Relaxed structures: P63mc CdS(10-10) on Cmcm BaZnOS(110)

3 cells of CdS(10-10) on 2 of BaZnOS(110), with [0001] along [1-10]; the film is strained by −0.7% and −2.1% in the plane and +1.7% along its normal. The learned potential PET-MAD placed the film on the substrate, for up to three pairs of terminations. DFT then relaxed up to 6 Å on each side of the interface, with the rest of the substrate held and the rest of the film rigid, and the same atoms of each slab alone.

The strained slab of P63mc CdS(10-10) alone (36 Cd and 36 S atoms), relaxed in r2SCAN+rVV10:
72
Lattice="0 6.7132 0 -12.1887 0 0 0 0 33.6" pbc="T T F"
S -11.664 2.893 6.866
S -7.601 2.893 6.866
S -3.538 2.893 6.866
Cd -11.666 0.631 7.661
Cd -7.603 0.631 7.661
Cd -3.54 0.631 7.661
Cd -9.632 3.53 8.175
Cd -5.569 3.53 8.175
Cd -1.506 3.53 8.175
S -9.634 6.102 8.359
S -5.571 6.102 8.359
S -1.508 6.102 8.359
S -9.635 2.732 10.644
S -5.572 2.732 10.644
S -1.509 2.732 10.644
Cd -9.636 0.206 10.77
Cd -5.573 0.206 10.77
Cd -1.51 0.206 10.77
Cd -11.667 3.5 11.943
Cd -7.604 3.5 11.943
Cd -3.541 3.5 11.943
S -11.667 6.029 11.95
S -7.604 6.029 11.95
S -3.541 6.029 11.95
Cd -11.667 0.143 14.343
Cd -7.604 0.143 14.343
Cd -3.541 0.143 14.343
S -11.667 2.673 14.336
S -7.604 2.673 14.336
S -3.541 2.673 14.336
Cd -9.635 3.5 15.596
Cd -5.572 3.5 15.596
Cd -1.509 3.5 15.596
S -9.635 6.029 15.603
S -5.572 6.029 15.603
S -1.51 6.029 15.603
Cd -9.635 0.143 17.996
Cd -5.572 0.143 17.996
Cd -1.509 0.143 17.996
S -9.635 2.673 17.989
S -5.572 2.673 17.989
S -1.51 2.673 17.989
Cd -11.667 3.5 19.248
Cd -7.604 3.5 19.248
Cd -3.541 3.5 19.248
S -11.667 6.029 19.255
S -7.604 6.029 19.255
S -3.541 6.029 19.255
Cd -11.667 0.143 21.649
Cd -7.604 0.143 21.649
Cd -3.541 0.143 21.649
S -11.667 2.673 21.641
S -7.604 2.673 21.641
S -3.541 2.673 21.641
Cd -9.635 3.563 22.823
Cd -5.572 3.563 22.823
Cd -1.509 3.563 22.823
S -9.635 6.09 22.947
S -5.572 6.09 22.947
S -1.509 6.09 22.947
S -9.633 2.74 25.235
S -5.571 2.74 25.235
S -1.508 2.74 25.235
Cd -9.636 0.167 25.422
Cd -5.573 0.167 25.422
Cd -1.51 0.167 25.422
Cd -11.664 3.977 25.933
Cd -7.601 3.977 25.933
Cd -3.538 3.977 25.933
S -11.667 6.238 26.734
S -7.605 6.238 26.734
S -3.542 6.238 26.734

The interface (20 Ba, 36 Cd, 20 O, 56 S and 20 Zn atoms), relaxed in r2SCAN+rVV10:
152
Lattice="0 6.7132 0 -12.1887 0 0 0 0 53.76" pbc="T T F"
Zn -10.665 2.069 7.171
Zn -4.571 2.069 7.171
O -9.119 1.114 7.533
O -6.113 1.108 7.536
O -3.025 1.114 7.533
O -0.018 1.108 7.536
Zn -7.619 0.054 7.771
Zn -1.525 0.054 7.771
S -10.666 4.039 8.262
S -4.572 4.039 8.262
Ba -7.618 2.984 8.688
Ba -1.523 2.984 8.688
Ba -10.666 0.135 9.541
Ba -4.572 0.135 9.541
S -7.622 5.845 9.861
S -1.527 5.845 9.861
Zn -10.665 3.32 10.521
Zn -4.571 3.32 10.521
O -9.134 2.145 10.957
O -6.101 2.144 10.958
O -3.04 2.145 10.957
O -0.007 2.144 10.958
Zn -7.618 0.936 11.318
Zn -1.524 0.936 11.318
S -10.665 5.057 12.115
S -4.571 5.057 12.115
Ba -7.618 3.994 12.441
Ba -1.524 3.994 12.441
Ba -10.665 1.372 13.244
Ba -4.571 1.372 13.244
S -7.618 0.308 13.57
S -1.524 0.308 13.57
Zn -10.665 4.467 14.352
Zn -4.571 4.467 14.352
O -9.142 3.259 14.722
O -6.094 3.259 14.722
O -3.047 3.259 14.722
O 0 3.259 14.722
Zn -7.618 2.05 15.092
Zn -1.524 2.05 15.092
S -10.665 6.209 15.875
S -4.571 6.209 15.875
Ba -7.618 5.146 16.201
Ba -1.524 5.146 16.201
Ba -10.665 2.523 17.004
Ba -4.571 2.523 17.004
S -7.618 1.46 17.329
S -1.524 1.46 17.329
Zn -10.665 5.619 18.112
Zn -4.571 5.619 18.112
O -9.142 4.41 18.482
O -6.094 4.41 18.482
O -3.047 4.41 18.482
O 0 4.41 18.482
Zn -7.618 3.202 18.852
Zn -1.524 3.202 18.852
S -10.667 0.64 19.629
S -4.572 0.662 19.621
Ba -7.613 6.303 19.959
Ba -1.531 6.302 19.961
Ba -10.667 3.656 20.764
Ba -4.572 3.687 20.81
S -7.607 2.634 21.092
S -1.537 2.634 21.093
Zn -10.668 0.1 21.879
Zn -4.572 0.179 21.882
O -12.184 5.558 22.274
O -9.151 5.56 22.269
O -6.08 5.622 22.262
O -3.065 5.624 22.265
Zn -7.578 4.394 22.602
Zn -1.569 4.393 22.607
S -10.668 1.764 23.435
S -4.574 1.771 23.533
Ba -7.648 0.866 23.727
Ba -1.5 0.864 23.733
Ba -10.668 4.757 24.385
Ba -4.577 5.036 24.503
S -7.626 3.984 24.866
S -1.526 3.977 24.873
S -10.7 0.13 26.842
S -6.605 0.287 26.767
S -2.597 0.282 26.762
Cd -6.686 2.788 26.907
Cd -2.507 2.783 26.9
Cd -10.7 2.434 27.602
S -4.595 3.76 28.019
Cd -8.588 6.175 28.09
Cd -0.619 6.168 28.09
Cd -4.601 6.363 28.168
S -8.659 3.636 28.295
S -0.549 3.632 28.305
S -8.666 0.293 30.517
S -0.543 0.29 30.517
Cd -4.604 2.951 30.47
S -4.604 0.397 30.561
Cd -8.658 2.808 30.669
Cd -0.552 2.802 30.676
S -10.699 3.709 31.819
S -6.636 3.709 31.819
S -2.573 3.709 31.819
Cd -10.698 6.239 31.812
Cd -6.636 6.239 31.812
Cd -2.573 6.239 31.812
S -10.699 0.352 34.205
S -6.636 0.352 34.205
S -2.573 0.352 34.205
Cd -10.698 2.882 34.212
Cd -6.636 2.882 34.212
Cd -2.573 2.882 34.212
S -8.667 3.709 35.471
S -4.604 3.709 35.471
S -0.541 3.709 35.471
Cd -8.667 6.239 35.464
Cd -4.604 6.239 35.464
Cd -0.541 6.239 35.464
S -8.667 0.352 37.857
S -4.604 0.352 37.857
S -0.541 0.352 37.857
Cd -8.667 2.882 37.865
Cd -4.604 2.882 37.865
Cd -0.541 2.882 37.865
S -10.699 3.709 39.124
S -6.636 3.709 39.124
S -2.573 3.709 39.124
Cd -10.698 6.239 39.117
Cd -6.636 6.239 39.117
Cd -2.573 6.239 39.117
S -10.699 0.352 41.51
S -6.636 0.352 41.51
S -2.573 0.352 41.51
Cd -10.698 2.882 41.517
Cd -6.636 2.882 41.517
Cd -2.573 2.882 41.517
Cd -8.667 6.176 42.691
Cd -4.604 6.176 42.691
Cd -0.541 6.176 42.691
S -8.667 3.649 42.816
S -4.604 3.649 42.816
S -0.541 3.649 42.816
S -8.665 0.286 45.103
S -4.602 0.286 45.103
S -0.54 0.286 45.103
Cd -8.667 2.858 45.291
Cd -4.604 2.858 45.291
Cd -0.542 2.858 45.291
Cd -10.696 5.762 45.802
Cd -6.633 5.762 45.802
Cd -2.57 5.762 45.802
S -10.699 3.501 46.603
S -6.636 3.501 46.603
S -2.574 3.501 46.603

The interface (20 Ba, 36 Cd, 20 O, 56 S and 20 Zn atoms), relaxed in r2SCAN+rVV10:
152
Lattice="0 6.7132 0 -12.1887 0 0 0 0 53.76" pbc="T T F"
Ba -10.663 0.262 7.193
Ba -4.569 0.262 7.193
S -7.62 5.927 7.211
S -1.526 5.927 7.211
Zn -10.664 3.242 8.528
Zn -4.57 3.242 8.528
O -12.105 2.05 8.606
O -9.228 2.047 8.6
O -6.01 2.05 8.606
O -3.134 2.047 8.6
Zn -7.617 0.891 8.718
Zn -1.523 0.891 8.718
S -10.664 5.123 9.672
S -4.57 5.123 9.672
Ba -7.618 4.001 9.801
Ba -1.523 4.001 9.801
Ba -10.666 1.305 10.946
Ba -4.572 1.305 10.946
S -7.621 0.315 11.086
S -1.527 0.315 11.086
Zn -10.665 4.447 11.922
Zn -4.57 4.447 11.922
O -9.142 3.259 12.26
O -6.094 3.259 12.26
O -3.047 3.259 12.26
O 0 3.259 12.26
Zn -7.618 2.05 12.631
Zn -1.524 2.05 12.631
S -10.665 6.209 13.413
S -4.571 6.209 13.413
Ba -7.618 5.146 13.739
Ba -1.524 5.146 13.739
Ba -10.665 2.523 14.542
Ba -4.571 2.523 14.542
S -7.618 1.46 14.867
S -1.524 1.46 14.867
Zn -10.665 5.619 15.65
Zn -4.571 5.619 15.65
O -9.142 4.41 16.02
O -6.094 4.41 16.02
O -3.047 4.41 16.02
O 0 4.41 16.02
Zn -7.618 3.202 16.39
Zn -1.524 3.202 16.39
S -10.665 0.647 17.173
S -4.571 0.647 17.173
Ba -7.618 6.297 17.498
Ba -1.524 6.297 17.498
Ba -10.665 3.675 18.302
Ba -4.571 3.675 18.302
S -7.618 2.611 18.627
S -1.524 2.611 18.627
Zn -10.665 0.057 19.41
Zn -4.571 0.057 19.41
O -9.141 5.541 19.762
O -6.096 5.541 19.763
O -3.047 5.549 19.765
O -0.001 5.548 19.765
Zn -7.618 4.353 20.145
Zn -1.525 4.37 20.144
S -10.678 1.787 20.951
S -4.564 1.789 20.95
Ba -7.619 0.779 21.079
Ba -1.528 0.782 21.156
Ba -10.678 4.822 22.136
Ba -4.565 4.824 22.139
S -7.62 3.596 22.376
S -1.528 3.77 22.439
Zn -10.639 1.109 23.289
Zn -4.608 1.114 23.292
O -9.049 6.694 23.296
O -6.197 6.699 23.293
O -2.951 0.113 23.409
O -0.107 0.111 23.414
Zn -7.62 5.472 23.489
Zn -1.531 5.606 23.76
S -10.631 2.929 24.697
S -4.614 2.927 24.71
Ba -7.631 1.548 24.887
Ba -1.522 1.853 24.856
S -1.562 6.008 26.715
S -9.603 6.201 26.797
S -5.721 6.196 26.799
Cd -9.807 3.716 26.928
Cd -5.491 3.714 26.925
Cd -1.573 3.888 27.9
Cd -11.655 0.087 28.042
Cd -3.663 0.092 28.03
S -7.652 2.715 28.023
Cd -7.663 0.078 28.281
S -11.696 2.638 28.303
S -3.628 2.635 28.324
Cd -7.663 3.379 30.483
S -11.74 6.006 30.498
S -3.588 6.012 30.493
S -7.664 5.927 30.624
Cd -11.708 3.488 30.687
Cd -3.622 3.5 30.7
Cd -9.695 0.066 31.825
Cd -5.633 0.066 31.825
Cd -1.57 0.066 31.825
S -9.696 2.596 31.832
S -5.633 2.596 31.832
S -1.57 2.596 31.832
Cd -9.695 3.423 34.226
Cd -5.633 3.423 34.226
Cd -1.57 3.423 34.226
S -9.696 5.953 34.218
S -5.633 5.953 34.218
S -1.57 5.953 34.218
Cd -11.727 0.066 35.478
Cd -7.664 0.066 35.478
Cd -3.601 0.066 35.478
S -11.727 2.596 35.485
S -7.664 2.596 35.485
S -3.601 2.596 35.485
Cd -11.727 3.423 37.878
Cd -7.664 3.423 37.878
Cd -3.601 3.423 37.878
S -11.727 5.953 37.871
S -7.664 5.953 37.871
S -3.601 5.953 37.871
Cd -9.695 0.066 39.131
Cd -5.633 0.066 39.131
Cd -1.57 0.066 39.131
S -9.696 2.596 39.137
S -5.633 2.596 39.137
S -1.57 2.596 39.137
Cd -9.695 3.423 41.531
Cd -5.633 3.423 41.531
Cd -1.57 3.423 41.531
S -9.696 5.953 41.523
S -5.633 5.953 41.523
S -1.57 5.953 41.523
Cd -11.727 0.129 42.705
Cd -7.664 0.129 42.705
Cd -3.601 0.129 42.705
S -11.727 2.656 42.829
S -7.664 2.656 42.829
S -3.601 2.656 42.829
S -11.725 6.019 45.117
S -7.662 6.019 45.117
S -3.599 6.019 45.117
Cd -11.727 3.447 45.304
Cd -7.664 3.447 45.304
Cd -3.601 3.447 45.304
Cd -9.693 0.543 45.816
Cd -5.63 0.543 45.816
Cd -1.567 0.543 45.816
S -9.696 2.805 46.616
S -5.633 2.805 46.616
S -1.571 2.805 46.616
